Relaxed structures from a DFT study of gaseous In(O2CH)2; name: bis(formato)indium

They can include metastable forms and fragments. An ion may have rearranged or come apart. Learned potentials proposed many of the starting structures.

The neutral form of In(O2CH)2 (2 C, 2 H, 1 In and 4 O atoms, doublet), relaxed in ωB97X-D3(BJ):
9
pbc="F F F"
In 0.468 -0.242 -1.147
O 0.278 -2.144 0.103
C -0.951 -1.908 0.207
O -1.485 -0.901 -0.34
H -1.585 -2.591 0.787
O 1.433 0.927 0.467
C 0.821 1.975 0.111
O 0.035 1.983 -0.867
H 0.986 2.9 0.679

The cation of In(O2CH)2 (2 C, 2 H, 1 In and 4 O atoms, charge +1, singlet), relaxed in ωB97X-D3(BJ):
9
pbc="F F F"
In -0.002 0.001 -0.004
O 0.189 -2.083 -0.283
C -1.035 -2.224 0.026
O -1.714 -1.191 0.317
H -1.494 -3.215 0.042
O 1.038 1.518 1.031
C 1.035 2.224 -0.025
O 0.484 1.757 -1.069
H 1.497 3.213 -0.034

The anion of In(O2CH)2 (2 C, 2 H, 1 In and 4 O atoms, charge -1, singlet), relaxed in ωB97X-D3(BJ):
9
pbc="F F F"
In 0.539 -0.259 -1.59
O -1.275 -0.932 -0.286
C -0.747 -1.924 0.295
O 0.422 -2.317 0.144
H -1.406 -2.485 0.994
O 1.283 0.934 0.284
C 0.61 1.99 0.111
O -0.195 2.195 -0.813
H 0.769 2.798 0.861
